Relaxed point defects in MgHg2S3 (Imm2)

Each is one defect in a periodic cell, named by the atoms that it adds and removes. Nearby atoms may have rearranged, and its site needn't be the most stable one. Unless it was free, the lattice is the bulk crystal's, which may come from another functional.

One S vacancy (Hg16Mg8S23, charge +2), relaxed in r2SCAN+rVV10:
47
Lattice="8.251 0 -5.7812 -8.251 0 -5.7812 0 12.3126 0" pbc="T T T"
Hg -0.011 8.255 -11.454
S 0.002 10.372 -10.062
S 0.002 6.135 -9.973
Mg -2.066 6.159 -8.688
Mg 2.068 6.159 -8.685
Hg -2.13 10.191 -8.635
Hg 2.134 10.186 -8.641
Hg -2.558 2.044 -8.298
Hg 2.554 2.035 -8.291
S -2.061 4.206 -7.231
S 2.043 4.202 -7.234
S -2.025 8.103 -7.236
S 2.007 8.105 -7.236
S -6.133 0.004 -7.125
S 6.158 0.008 -7.113
S 2.088 12.249 -7.084
S -2.071 12.26 -7.093
Hg -4.14 8.205 -5.853
Hg 4.114 8.19 -5.852
Mg 0.006 12.309 -5.815
Hg -0.012 4.178 -5.696
Hg 4.109 4.245 -5.688
Hg -4.131 4.255 -5.68
Hg -0.013 8.223 -5.675
Mg -4.125 12.264 -5.744
Mg 4.143 12.256 -5.739
S -4.134 2.006 -4.425
S -0.005 1.983 -4.428
S 4.127 2.002 -4.425
S -4.123 10.29 -4.377
S 4.131 10.279 -4.377
S -0.003 10.377 -4.346
S -4.139 6.241 -4.186
S 0.002 6.168 -4.161
S 4.139 6.228 -4.187
Hg -2.021 1.989 -2.933
Hg 2.009 1.994 -2.934
Mg -2.085 6.167 -2.911
Mg 2.087 6.162 -2.907
Hg -2.089 10.226 -2.887
Hg 2.087 10.22 -2.899
S -2.143 4.138 -1.523
S 2.128 4.134 -1.513
S -2.025 8.125 -1.462
S 2.008 8.125 -1.463
Hg -0.013 4.63 -0.376
Mg 0.016 11.832 -0.365

One S vacancy (Hg16Mg8S23, charge -2), relaxed in r2SCAN+rVV10:
47
Lattice="8.251 0 -5.7812 -8.251 0 -5.7812 0 12.3126 0" pbc="T T T"
Hg -0.312 3.756 -11.045
S 0.085 10.248 -10.131
S -0.047 6.2 -9.908
Hg 1.396 1.389 -9.506
Hg -1.64 2.408 -9.116
Mg 2.03 6.117 -8.625
Mg -2.127 6.204 -8.629
Hg -1.972 10.442 -8.571
Hg 2.126 10.373 -8.551
S 1.963 3.981 -7.485
S -1.92 0.293 -7.263
S -2.152 4.245 -7.192
S 6.164 4.249 -7.233
S 2.102 8.134 -7.233
S -2.086 8.228 -7.245
S -6.072 12.299 -7.119
S 2.161 0.049 -7.026
S 6.34 0.123 -6.958
S -6.466 4.145 -7.002
Hg 3.943 3.943 -5.966
Mg -3.949 0.098 -5.861
Hg 0.043 4.115 -5.875
Mg 0.068 0.05 -5.821
Hg -8.236 8.098 -5.781
Mg 4.191 0.037 -5.726
Hg -4.217 3.986 -5.737
Hg -4.135 8.224 -5.661
Hg 0.008 8.166 -5.749
Mg -8.054 12.265 -5.698
Hg 4.124 8.066 -5.637
S 0.037 2.007 -4.357
S 4.224 10.305 -4.368
S -4.046 10.427 -4.372
S -0.033 10.363 -4.378
S -4.145 1.928 -4.29
S 4.128 2.006 -4.294
S 4.053 6.002 -4.165
S 0.005 6.131 -4.189
S -4.166 6.15 -4.197
Hg 2.092 10.313 -2.952
Hg -2.065 2.171 -2.909
Mg -2.089 6.177 -2.915
Hg 2.079 2.163 -2.801
Mg 2.015 6.06 -2.776
Hg -2.048 10.407 -2.736
S -2.09 8.165 -1.477
S 2.092 8.151 -1.502

One S vacancy (Hg16Mg8S23, charge -1, atomic moments summing to 0.6 μB), loosely relaxed in r2SCAN+rVV10:
47
Lattice="8.251 0 -5.7812 -8.251 0 -5.7812 0 12.3126 0" pbc="T T T"
Hg 0.01 8.102 -11.539
Hg -0.196 3.685 -11.063
S 0.065 10.302 -10.128
S -0.032 6.121 -9.942
Hg 1.429 1.805 -9.27
Hg -1.609 2.271 -9.073
Mg 2.05 6.123 -8.653
Mg -2.115 6.182 -8.656
Hg 2.139 10.337 -8.571
Hg -2.035 10.402 -8.624
S 1.976 4.011 -7.445
S -1.957 0.248 -7.265
S -2.102 4.182 -7.266
S 2.088 8.136 -7.253
S -2.082 8.207 -7.273
S 6.227 4.174 -7.166
S -6.153 8.139 -7.246
S 6.162 8.154 -7.233
S -6.118 0.027 -7.078
S 2.093 0.116 -7.149
S 6.303 0.092 -6.979
S -6.418 4.126 -7.034
Mg -3.986 0.089 -5.852
Hg 3.975 3.983 -5.927
Mg 0.042 0.052 -5.839
Mg 4.134 0.066 -5.797
Hg -4.161 4.017 -5.784
Hg 0.027 4.133 -5.821
Hg -0.006 8.189 -5.752
Hg -4.099 8.195 -5.656
Mg -8.109 12.297 -5.703
Hg 4.108 8.104 -5.638
S 0.009 2 -4.361
S -4.044 10.411 -4.377
S -0.005 10.376 -4.383
S 4.146 10.352 -4.395
S -4.208 1.95 -4.307
S 4.182 2 -4.31
S 4.051 6.026 -4.177
S -4.116 6.115 -4.183
S 0 6.146 -4.187
Hg -2.104 2.11 -2.894
Hg 2.078 10.295 -2.878
Hg 2.089 2.137 -2.846
Mg -2.057 6.136 -2.85
Mg 2.016 6.07 -2.783
Hg -2.029 10.358 -2.77

One interstitial Mg atom (Hg16Mg9S24, charge +2), loosely relaxed in r2SCAN+rVV10:
49
Lattice="8.251 0 -5.7812 -8.251 0 -5.7812 0 12.3126 0" pbc="T T T"
Hg 0.09 8.114 -11.448
S -0.11 10.312 -10.242
S -0.05 1.928 -10.112
S -0.051 6.079 -10.033
Hg 2.023 2.089 -8.683
Mg -2.071 6.147 -8.7
Mg 1.965 6.073 -8.702
Mg 4.101 8.32 -8.667
Hg 1.785 10.469 -8.653
Hg -2.117 2.069 -8.618
Hg -2.12 10.41 -8.644
S -1.995 8.177 -7.356
S 2.06 4.164 -7.251
S 2.083 8.153 -7.332
S -2.042 4.211 -7.24
S -6.173 0.046 -7.053
S -2.092 0.032 -7.051
S 6.175 0.047 -7.097
S 2.067 0.056 -7.097
Hg -4.14 8.121 -6.085
Hg -4.134 3.923 -5.903
Mg 0 0.029 -5.823
Mg 4.121 0 -5.804
Hg 0.019 4.002 -5.763
Hg 4.115 4.041 -5.769
Hg 8.21 3.986 -5.763
Mg -4.134 12.28 -5.736
Hg -0.151 8.126 -5.646
Hg 4.098 8.141 -5.537
S 0.081 10.324 -4.457
S 4.109 1.95 -4.355
S 4.098 10.346 -4.379
S 0.005 1.938 -4.334
S -4.141 1.966 -4.347
S -4.152 10.231 -4.344
S 0.026 6.087 -4.247
S 4.113 6.069 -4.187
S -4.137 6.24 -4.196
Hg -2.068 2.081 -2.887
Hg 2.068 2.078 -2.852
Mg -1.991 6.081 -2.911
Mg 2.049 6.147 -2.914
Hg -1.865 10.482 -2.918
Hg 2.066 10.41 -2.838
S -2.126 8.164 -1.553
S 1.963 8.174 -1.567
S -2.082 4.166 -1.47
S 2.02 4.209 -1.455
Mg -0.009 0.018 -0.04

One interstitial Hg atom (Hg17Mg8S24, charge +2), relaxed in r2SCAN+rVV10:
49
Lattice="8.251 0 -5.7812 -8.251 0 -5.7812 0 12.3126 0" pbc="T T T"
S -0.268 10.314 -10.413
S -0.042 1.984 -10.25
S 0.032 6.166 -10.058
Hg 2.05 2.26 -8.941
Mg 2.075 6.161 -8.774
Hg -2.049 2.24 -8.728
Mg -1.983 6.14 -8.727
Hg -2.124 10.398 -8.486
S -1.948 8.158 -7.371
S 2.069 4.183 -7.328
S -1.947 0.171 -7.182
S 6.087 0.172 -7.18
S -2.004 4.246 -7.235
S 6.13 4.25 -7.233
Hg 2.06 10.165 -7.243
S 2.069 0.2 -7.066
S -6.181 12.3 -7.099
S 2.055 7.852 -6.988
Mg -4.015 0.078 -5.955
Hg -4.057 7.998 -6.004
Hg -4.113 4.128 -5.833
Hg 0.06 4.08 -5.783
Hg 4.069 4.083 -5.772
Mg -0.012 0.103 -5.733
Mg 4.15 0.097 -5.733
Hg 4.333 8.079 -5.557
Hg -0.219 8.085 -5.532
S -3.84 10.313 -4.634
S -4.095 1.98 -4.463
Hg -6.181 10.355 -4.438
S -0.05 10.361 -4.402
S 4.187 10.354 -4.405
S 0.014 2.03 -4.312
S 4.099 2.025 -4.313
S -4.138 6.174 -4.282
S -0.019 6.054 -4.141
S 4.163 6.061 -4.139
Hg 2.069 10.35 -2.983
Hg -2.096 2.243 -2.943
Mg -2.124 6.141 -2.949
Mg 2.071 6.181 -2.915
Hg 2.053 2.073 -2.802
Hg -1.999 10.402 -2.705
S -2.168 8.16 -1.595
S 2.058 8.204 -1.566
S 2.068 4.223 -1.488
Mg -0.096 0.075 -0.173
Hg -0.076 7.993 -0.207
Hg -0.008 4.129 -0.062

S in place of one Mg atom (Hg16Mg7S25, charge +2), loosely relaxed in r2SCAN+rVV10:
48
Lattice="8.251 0 -5.7812 -8.251 0 -5.7812 0 12.3126 0" pbc="T T T"
S -0.016 0.096 -11.314
S -0.01 10.779 -10.197
S -0.025 1.789 -10.127
S 0 6.069 -9.995
Mg 2.072 6.148 -8.713
Mg -2.069 6.158 -8.712
Hg 2.308 2.034 -8.522
Hg -2.348 2.066 -8.512
Hg -2.351 10.346 -8.535
Hg 2.411 10.253 -8.474
S -2.017 4.2 -7.263
S 1.98 4.179 -7.279
S 6.136 4.165 -7.257
S -6.129 8.137 -7.252
S 1.991 8.115 -7.274
S 6.12 8.149 -7.251
S -2.014 8.165 -7.328
S -2.013 0.025 -7.076
S 5.999 0.028 -7.089
S -6.004 12.305 -7.107
S 2.006 12.304 -7.096
Hg 4.048 4.146 -5.796
Hg -4.105 4.186 -5.791
Hg -4.041 8.138 -5.765
Mg -4.044 0 -5.727
Hg -0.019 4.112 -5.661
Hg 4.049 8.091 -5.741
Hg -0.048 8.195 -5.7
Mg 0.002 12.308 -5.733
Mg 4.02 12.306 -5.723
S -4.11 2.024 -4.407
S 4.069 2.007 -4.393
S -4.049 10.295 -4.388
S 4.063 10.277 -4.406
S -0.009 1.97 -4.334
S -0.002 10.325 -4.343
S 4.113 6.113 -4.192
S -4.115 6.155 -4.202
S -0.007 6.167 -4.177
Mg 2.063 6.148 -2.899
Mg -2.075 6.154 -2.895
Hg -2.066 2.017 -2.849
Hg 2.028 1.995 -2.817
Hg -1.993 10.337 -2.783
Hg 2.018 10.305 -2.814
S 2.074 4.16 -1.477
Hg -0.005 7.781 -0.265
Hg -0.024 4.105 -0.108

S in place of one Mg atom (Hg16Mg7S25, charge +4), loosely relaxed in r2SCAN+rVV10:
48
Lattice="8.251 0 -5.7812 -8.251 0 -5.7812 0 12.3126 0" pbc="T T T"
S -0.024 0.002 -11.438
S 0.003 1.677 -10.333
S 0.012 10.681 -10.336
S 0.006 6.105 -10.007
Mg -2.066 6.146 -8.745
Mg 2.083 6.135 -8.746
Hg 2.343 2.027 -8.427
Hg -2.365 2.079 -8.432
Hg 2.409 10.228 -8.391
Hg -2.389 10.251 -8.406
S -1.982 4.209 -7.27
S 1.977 4.188 -7.286
S -2.001 8.096 -7.284
S 1.993 8.079 -7.275
S 6.071 4.138 -7.171
S -6.128 4.154 -7.204
S -6.113 8.174 -7.184
S 6.069 8.167 -7.144
S -2.158 0.009 -7.045
S 2.188 12.298 -7.02
Mg 0.003 0.004 -5.887
Hg -4.018 4.21 -5.764
Mg -4.259 0.005 -5.721
Hg 3.942 4.134 -5.695
Hg 0.01 4.236 -5.673
Hg -4.005 8.14 -5.711
Hg -0.009 8.093 -5.705
Mg 4.312 12.31 -5.717
Hg 3.939 8.145 -5.646
S -0.016 1.962 -4.463
S 0.001 10.354 -4.465
S -4.159 2.008 -4.407
S -4.104 10.335 -4.372
S 4.083 1.96 -4.345
S 4.078 10.343 -4.346
S 4.095 6.129 -4.176
S -4.084 6.155 -4.182
S -0.018 6.172 -4.072
Hg -2.033 2.368 -3.102
Hg 1.945 2.227 -2.978
Hg -1.964 9.949 -3.045
Hg 1.945 10.108 -2.95
Mg -2.102 6.158 -2.792
Mg 2.082 6.168 -2.832
S -1.619 0.025 -1.203
S 1.668 0.022 -1.2
Hg -0.022 4.243 -0.174
Hg -0.009 7.894 -0.209

S in place of one Mg atom (Hg16Mg7S25, charge -2), relaxed in r2SCAN+rVV10:
48
Lattice="8.251 0 -5.7812 -8.251 0 -5.7812 0 12.3126 0" pbc="T T T"
Hg -0.028 8.415 -11.374
Hg 0.142 4.015 -11.291
S 0.135 1.812 -10.184
S 0.041 6.206 -9.956
S 0.109 10.451 -9.995
Hg -1.852 1.98 -8.718
Mg 2.122 6.167 -8.68
Hg -1.99 10.307 -8.666
Hg 2.073 1.973 -8.626
Mg -2.011 6.151 -8.637
Hg 2.056 10.358 -8.457
S -2.017 4.153 -7.263
S 2.157 4.195 -7.261
S -2.068 8.126 -7.22
S 2.177 8.098 -7.211
S -2.065 0.017 -7.025
S 2.119 0.045 -6.903
S -6.326 0.074 -6.876
S 6.644 11.871 -6.08
Mg -4.174 0.023 -5.786
Hg -4.144 4.092 -5.831
Hg 0.068 4.121 -5.799
Hg -4.224 8.094 -5.833
Hg 0.055 8.166 -5.816
Mg -0.006 0.013 -5.724
Hg 4.193 4.11 -5.734
Hg 4.219 8.298 -5.664
Mg 4.286 12.253 -5.649
S -4.289 10.257 -4.482
S -4.101 2.029 -4.391
S 0.164 2.026 -4.368
S 0.121 10.293 -4.377
S 4.2 2.008 -4.311
S -4.062 6.123 -4.191
S 0.01 6.151 -4.21
S 4.18 6.17 -4.169
S 4.026 10.305 -4.157
Hg -2.095 10.077 -3.239
Hg -1.901 2.274 -2.929
Mg 2.077 6.149 -2.923
Mg -2.018 6.186 -2.844
Hg 2.227 1.89 -2.718
Hg 2.019 10.42 -2.547
S -2.658 0.031 -2.036
S 2.036 4.198 -1.5
S 1.942 8.08 -1.474
S -2.027 8.2 -1.475
S -1.933 4.253 -1.376

S in place of one Mg atom (Hg16Mg7S25, charge +3, atomic moments summing to 0.7 μB), loosely relaxed in r2SCAN+rVV10:
48
Lattice="8.251 0 -5.7812 -8.251 0 -5.7812 0 12.3126 0" pbc="T T T"
S -0.178 0.029 -11.366
S -0.144 1.746 -10.256
S -0.14 10.694 -10.268
S -0.024 6.09 -9.991
Mg 2.059 6.148 -8.741
Mg -2.092 6.156 -8.708
Hg 2.291 2.039 -8.512
Hg -2.313 2.07 -8.518
Hg -2.329 10.305 -8.523
Hg 2.413 10.231 -8.433
S -2.033 4.196 -7.259
S 1.94 4.181 -7.308
S -2.031 8.146 -7.3
S 1.951 8.1 -7.285
S -6.151 4.147 -7.241
S 6.084 4.177 -7.202
S -6.119 8.153 -7.229
S 6.095 8.151 -7.177
S -2.037 0.018 -7.082
S -6.071 12.301 -7.136
S 2.115 12.308 -7.08
S 6.369 0.049 -6.949
Hg 3.946 4.143 -5.766
Hg -4.087 4.173 -5.75
Mg 0.027 12.309 -5.801
Mg 4.152 0 -5.694
Hg -0.038 4.161 -5.671
Hg 3.956 8.097 -5.721
Hg -4.04 8.156 -5.725
Hg -0.068 8.153 -5.682
Mg -4.069 12.309 -5.728
S -4.101 1.992 -4.369
S 0.034 1.965 -4.386
S 4.074 2.008 -4.383
S 0.04 10.342 -4.384
S 4.073 10.284 -4.402
S -4.037 10.328 -4.337
S 4.096 6.116 -4.197
S -4.113 6.158 -4.191
S -0.015 6.162 -4.127
Hg -1.991 2.238 -2.973
Mg -2.095 6.168 -2.855
Mg 2.074 6.151 -2.87
Hg -1.928 10.141 -2.882
Hg 2.03 2.014 -2.834
Hg 2.032 10.276 -2.837
Hg -0.013 4.222 -0.168
Hg 0.014 7.824 -0.24

S in place of one Mg atom (Hg16Mg7S25, charge +1, atomic moments summing to 0.7 μB), relaxed in r2SCAN+rVV10:
48
Lattice="8.251 0 -5.7812 -8.251 0 -5.7812 0 12.3126 0" pbc="T T T"
S 0.016 0.223 -10.983
S -0.002 6.05 -9.995
S -0.009 10.8 -9.97
S -0.016 1.945 -9.808
Mg -2.077 6.176 -8.711
Mg 2.072 6.176 -8.708
Hg 2.269 10.345 -8.575
Hg -2.302 10.373 -8.561
Hg -2.392 2.072 -8.458
Hg 2.356 2.051 -8.458
S -2.044 8.171 -7.326
S 2.02 8.163 -7.313
S -2.066 4.243 -7.239
S 2.045 4.235 -7.247
S -6.06 12.255 -7.177
S 6.076 12.288 -7.162
S -2.052 0.033 -7.021
S 2.053 0.016 -7.024
Hg 4.137 4.139 -5.78
Hg -4.174 4.176 -5.783
Hg 4.065 8.12 -5.781
Hg -4.084 8.151 -5.778
Hg -0.023 8.154 -5.771
Mg -4.133 12.3 -5.775
Mg 4.135 12.293 -5.777
Mg 0.002 0.006 -5.736
Hg -0.008 4.119 -5.729
S -4.136 2.012 -4.426
S -0.017 2 -4.371
S 4.095 1.994 -4.413
S -4.098 10.293 -4.414
S -0.012 10.29 -4.41
S 4.101 10.277 -4.43
S 4.121 6.135 -4.21
S -4.124 6.158 -4.207
S -0.002 6.161 -4.199
Hg -2.079 1.948 -2.873
Hg 2.021 1.928 -2.859
Mg -2.069 6.123 -2.918
Mg 2.067 6.114 -2.92
Hg -2.02 10.324 -2.862
Hg 2.014 10.307 -2.898
S -2.061 4.135 -1.497
S 2.033 4.124 -1.5
S -2.116 8.123 -1.513
S 2.108 8.117 -1.52
Hg -0.002 7.714 -0.301
Hg -0.016 3.976 -0.029

S in place of one Mg atom (Hg16Mg7S25, charge -1, atomic moments summing to 0.7 μB), loosely relaxed in r2SCAN+rVV10:
48
Lattice="8.251 0 -5.7812 -8.251 0 -5.7812 0 12.3126 0" pbc="T T T"
Hg 0.09 3.978 -11.364
Hg 0.038 8.32 -11.378
S 0.076 1.835 -10.125
S 0.063 10.448 -10.105
S 0.025 6.152 -9.974
Mg 2.093 6.148 -8.681
Hg 2.054 1.921 -8.58
Hg -1.917 2.036 -8.637
Mg -2.02 6.15 -8.641
Hg -1.954 10.255 -8.641
Hg 2.016 10.341 -8.546
S 2.122 4.165 -7.274
S 2.118 8.112 -7.25
S -2.031 4.18 -7.21
S -2.059 8.118 -7.205
S -2.048 12.305 -7.046
S -6.274 0.016 -6.882
S 2.093 12.304 -6.926
S 6.825 12.29 -6.063
Mg -4.131 -0.001 -5.795
Hg 0.078 4.122 -5.766
Hg -4.172 4.173 -5.81
Hg -4.197 8.13 -5.787
Hg 0.049 8.162 -5.769
Hg 4.142 4.103 -5.733
Hg 4.142 8.233 -5.706
Mg -0.016 12.307 -5.722
Mg 4.252 12.31 -5.671
S -4.164 2.024 -4.407
S -4.203 10.292 -4.404
S 0.153 1.996 -4.342
S 4.172 2.014 -4.293
S 0.146 10.297 -4.35
S 4.132 10.312 -4.268
S -4.069 6.148 -4.158
S 0.011 6.146 -4.183
S 4.17 6.157 -4.177
Hg -2.001 2.381 -3.153
Hg -2.027 9.977 -3.187
Mg 2.084 6.156 -2.905
Mg -2.018 6.165 -2.819
Hg 2.214 1.88 -2.671
Hg 2.149 10.423 -2.628
S -2.622 0.012 -1.943
S 2.027 4.19 -1.492
S 2.008 8.114 -1.482
S -1.988 4.184 -1.403
S -2.018 8.159 -1.424

S in place of one Hg atom (Hg15Mg8S25, charge +4), loosely relaxed in r2SCAN+rVV10:
48
Lattice="8.251 0 -5.7812 -8.251 0 -5.7812 0 12.3126 0" pbc="T T T"
S -0.002 2.552 -10.332
S -0.013 5.87 -10.336
S 0.005 10.667 -10.076
Mg -2.141 6.071 -8.816
Mg 2.126 6.075 -8.826
Hg -2.12 10.146 -8.752
Hg 2.13 10.12 -8.762
Hg -2.422 1.979 -8.363
Hg 2.423 1.959 -8.327
S -1.932 8.032 -7.398
S 1.915 8.025 -7.39
S -2.11 4.189 -7.295
S 2.08 4.186 -7.309
S -2.047 12.205 -7.154
S -6.172 8.139 -7.096
S 6.142 8.13 -7.096
S 2.068 12.176 -7.146
S 6.211 12.248 -7.064
S -6.185 12.262 -7.063
S -6.55 4.14 -6.866
S 6.552 4.131 -6.877
Hg -3.916 8.236 -5.86
Mg 0.008 12.31 -5.861
Hg -0.017 4.317 -5.825
Hg 3.885 8.234 -5.84
Mg 4.118 12.248 -5.834
Mg -4.092 12.269 -5.83
Hg -0.018 8.326 -5.718
Hg -3.742 4.197 -5.374
Hg 3.712 4.216 -5.402
S 0.013 2.071 -4.516
S -4.115 1.957 -4.388
S 4.135 1.969 -4.436
S -4.071 10.309 -4.41
S 4.072 10.303 -4.395
S -0.006 10.398 -4.329
S -0.007 6.213 -4.198
S -3.967 6.265 -4.107
S 3.951 6.255 -4.094
Hg -1.95 1.531 -3.115
Hg 2 1.517 -3.139
Hg -2.085 10.13 -2.871
Hg 2.067 10.137 -2.869
Mg -1.92 6.2 -2.74
Mg 1.902 6.203 -2.733
Hg -0.024 8.869 -0.188
Mg 0.012 0.273 -0.053
S -0.001 4.163 -0.002

S in place of one Hg atom (Hg15Mg8S25, charge +2), loosely relaxed in r2SCAN+rVV10:
48
Lattice="8.251 0 -5.7812 -8.251 0 -5.7812 0 12.3126 0" pbc="T T T"
Hg -0.027 8.172 -11.28
S 0.032 2.395 -10.603
S -0.003 10.499 -10.185
S -0.008 6.207 -9.802
Mg -2.079 6.274 -8.655
Mg 2.069 6.272 -8.66
Hg 2.048 10.249 -8.737
Hg -2.05 10.253 -8.726
Hg -2.391 2.115 -8.439
Hg 2.377 2.095 -8.448
S -2.145 4.266 -7.252
S 2.08 4.251 -7.265
S -2.034 0.02 -7.166
S 2.046 0.006 -7.164
S -2.098 8.217 -7.219
S 2.063 8.214 -7.227
S -6.265 8.064 -7.132
S 6.237 8.052 -7.146
S -6.146 12.201 -7.112
S 6.172 12.192 -7.113
Mg 0.007 0.009 -5.847
Hg -0.041 4.256 -5.79
Hg -4.154 8.265 -5.758
Hg -0.02 8.278 -5.779
Hg 4.116 8.282 -5.784
Mg 4.101 12.244 -5.848
Mg -4.082 12.253 -5.832
Hg -4.004 4.222 -5.516
Hg 3.822 4.226 -5.456
S 0.015 2.037 -4.504
S 4.141 1.965 -4.46
S -4.113 1.965 -4.43
S 0.004 10.391 -4.361
S -4.078 10.356 -4.332
S 4.083 10.356 -4.335
S 0.007 6.21 -4.209
S -4.058 6.227 -4.091
S 4.053 6.248 -4.101
Hg -1.977 1.671 -3.024
Hg 2.013 1.686 -3.02
Hg -2.016 10.059 -2.859
Hg 2.025 10.066 -2.854
Mg -1.962 6.111 -2.803
Mg 1.976 6.133 -2.797
S 1.867 3.935 -1.466
S -1.743 3.919 -1.444
S 0.028 4.011 -0.301
Mg 0.012 0.086 -0.137

S in place of one Hg atom (Hg15Mg8S25, charge +3, atomic moments summing to 0.7 μB), loosely relaxed in r2SCAN+rVV10:
48
Lattice="8.251 0 -5.7812 -8.251 0 -5.7812 0 12.3126 0" pbc="T T T"
Hg -0.017 8.262 -11.392
S 0.034 2.408 -10.557
S 0.001 10.488 -10.175
S -0.011 6.263 -9.873
Hg 2.08 10.235 -8.752
Mg -2.151 6.199 -8.701
Mg 2.126 6.217 -8.69
Hg -2.068 10.241 -8.732
Hg 2.406 2.05 -8.405
Hg -2.412 2.068 -8.411
S -2.145 4.236 -7.266
S 2.059 4.225 -7.288
S -2.032 8.158 -7.289
S 2.001 8.172 -7.284
S -2.031 12.295 -7.163
S 2.053 12.275 -7.159
S -6.222 8.101 -7.136
S 6.208 8.074 -7.15
S -6.142 12.223 -7.093
S 6.169 12.227 -7.092
Mg 0.01 0.006 -5.846
Hg -0.051 4.265 -5.795
Hg -4.076 8.262 -5.799
Hg 4.052 8.269 -5.831
Mg 4.097 12.245 -5.825
Mg -4.075 12.255 -5.819
Hg -0.021 8.296 -5.734
Hg -3.952 4.199 -5.484
Hg 3.755 4.208 -5.443
S 0.02 2.05 -4.506
S -4.099 1.96 -4.404
S 4.121 1.97 -4.437
S -4.058 10.333 -4.351
S 4.084 10.326 -4.356
S 0.001 10.401 -4.346
S 0.001 6.211 -4.214
S -4.025 6.237 -4.119
S 4.002 6.251 -4.128
Hg -1.949 1.675 -3.023
Hg 1.992 1.68 -3.014
Hg 2.041 10.114 -2.864
Mg -1.952 6.14 -2.802
Mg 1.95 6.168 -2.789
Hg -2.021 10.111 -2.84
S -1.701 3.968 -1.366
S 1.806 3.99 -1.372
S 0.028 4.016 -0.228
Mg 0.014 0.086 -0.129

S in place of one Hg atom (Hg15Mg8S25, charge +1, atomic moments summing to 0.7 μB), loosely relaxed in r2SCAN+rVV10:
48
Lattice="8.251 0 -5.7812 -8.251 0 -5.7812 0 12.3126 0" pbc="T T T"
Hg 0.063 8.166 -11.376
S -0.319 2.23 -10.467
S -0.023 10.456 -10.172
S 0.129 6.195 -9.904
Mg -1.932 6.22 -8.696
Mg 2.165 6.21 -8.668
Hg 2.05 10.212 -8.743
Hg -2.034 10.25 -8.631
Hg -2.347 2.097 -8.504
Hg 2.406 2.107 -8.468
S -2.037 4.238 -7.265
S 2.031 0.001 -7.193
S 6.112 3.805 -7.157
S 2.051 4.229 -7.234
S -6.172 8.178 -7.204
S -2.049 8.153 -7.22
S 2.082 8.178 -7.237
S 6.106 12.175 -7.171
S -2.063 0.028 -7.103
S -6.216 12.307 -7.099
S 7.75 3.834 -5.896
Mg 0.017 0.028 -5.822
Hg -4.173 4.373 -5.795
Hg 4.164 8.307 -5.83
Mg -4.151 12.29 -5.814
Mg 4.071 12.262 -5.828
Hg -0.06 4.132 -5.705
Hg -4.116 8.175 -5.727
Hg 0.002 8.18 -5.736
Hg 3.862 4.177 -5.445
S -4.167 2.056 -4.511
S 4.037 1.921 -4.389
S 0.088 1.983 -4.371
S -4.094 10.34 -4.368
S 0.033 10.36 -4.4
S 4.14 10.358 -4.34
S 0.075 6.151 -4.165
S 4.229 6.274 -4.203
S -3.948 6.175 -4.064
Hg -2.066 1.596 -3.178
Mg 2.16 6.248 -2.897
Hg -2.014 10.051 -2.934
Hg 2.063 10.253 -2.864
Hg 2.066 2.126 -2.663
Mg -1.899 6.031 -2.745
S 2.115 4.29 -1.495
S -1.958 8.055 -1.411
Mg -0.078 0.018 -0.143

Mg in place of one S atom (Hg16Mg9S23, charge +2), relaxed in r2SCAN+rVV10:
48
Lattice="8.251 0 -5.7812 -8.251 0 -5.7812 0 12.3126 0" pbc="T T T"
Mg -0.095 12.262 -11.488
S -0.083 10.281 -10.091
S -0.009 5.928 -9.967
Hg -1.326 1.57 -9.395
Mg -0.016 3.808 -8.716
Mg -2.143 6.14 -8.658
Mg 2.137 6.133 -8.707
Hg 2.078 10.139 -8.743
Hg -2.156 10.284 -8.506
Hg 2.614 1.867 -8.362
S -2.068 4.031 -7.389
S 1.963 4.089 -7.308
S -2.067 8.091 -7.258
S 1.999 8.076 -7.28
S 6.095 8.097 -7.275
S -2.103 0.107 -7.211
S 1.996 12.17 -7.108
S 6.137 12.264 -7.052
S -6.304 12.3 -7.002
Mg -4.134 0 -5.892
Hg 4.027 8.219 -5.771
Hg -4.126 8.264 -5.782
Mg 4.043 12.183 -5.78
Mg -0.115 12.293 -5.847
Hg -4.174 4.122 -5.727
Hg -0.04 8.249 -5.741
Hg -0.273 4.192 -5.579
Hg 4.278 3.945 -5.443
S -4.03 1.958 -4.428
S 0.048 1.962 -4.426
S -4.127 10.374 -4.404
S -0.023 10.36 -4.356
S 4.223 1.784 -4.315
S 4.117 6.133 -4.277
S -4.125 6.171 -4.292
S 4.088 10.261 -4.313
S -0.012 6.203 -4.159
Hg 2.125 1.836 -2.944
Hg -1.905 1.891 -2.865
Mg 2.096 6.104 -2.949
Mg -2.123 6.153 -2.944
Hg -2.09 10.253 -2.888
Hg 2.022 10.275 -2.835
S -2.236 4.118 -1.568
S 2.128 4.074 -1.577
S 2.065 8.064 -1.495
Hg -0.046 4.526 -0.531
Hg -0.04 8.493 -0.248

Mg in place of one S atom (Hg16Mg9S23, charge +4), relaxed in r2SCAN+rVV10:
48
Lattice="8.251 0 -5.7812 -8.251 0 -5.7812 0 12.3126 0" pbc="T T T"
S 0.005 10.257 -10.1
S 0.002 5.941 -10.002
Mg -2.17 6.206 -8.731
Mg 2.172 6.214 -8.728
Hg -2.129 10.124 -8.713
Hg 2.135 10.126 -8.707
Mg 0.004 4.021 -8.554
Hg -2.681 1.877 -8.364
Hg 2.685 1.895 -8.353
S -2.026 4.114 -7.337
S 2.027 4.127 -7.327
S -2.003 8.085 -7.267
S 1.981 8.09 -7.263
S -6.132 12.236 -7.117
S -2.051 12.183 -7.144
S 2.079 12.188 -7.141
S 6.167 12.255 -7.1
Hg -4.086 8.302 -5.892
Hg 4.067 8.288 -5.902
Mg 0.013 12.248 -5.868
Mg -4.095 12.195 -5.8
Mg 4.121 12.189 -5.798
Hg -0.021 8.297 -5.716
Hg -4.369 4.182 -5.544
Hg 4.363 4.171 -5.539
Hg -0.018 4.165 -5.432
S -4.039 1.95 -4.49
S -0.007 1.908 -4.463
S 4.034 1.942 -4.488
S -4.092 10.285 -4.364
S 4.101 10.274 -4.37
S 4.104 6.25 -4.302
S -4.102 6.253 -4.3
S 0.002 10.373 -4.336
S 0.001 6.24 -4.176
Mg -2.104 6.131 -2.97
Mg 2.108 6.121 -2.974
Hg 1.956 1.848 -2.914
Hg -1.976 1.864 -2.908
Hg 2.068 10.135 -2.897
Hg -2.063 10.17 -2.885
S -2.177 4.089 -1.611
S 2.179 4.075 -1.616
S -2.082 8.046 -1.49
S 2.072 8.03 -1.481
Hg 0.004 4.576 -0.6
Mg 0.021 11.824 -0.322
Hg -0.01 8.365 -0.157
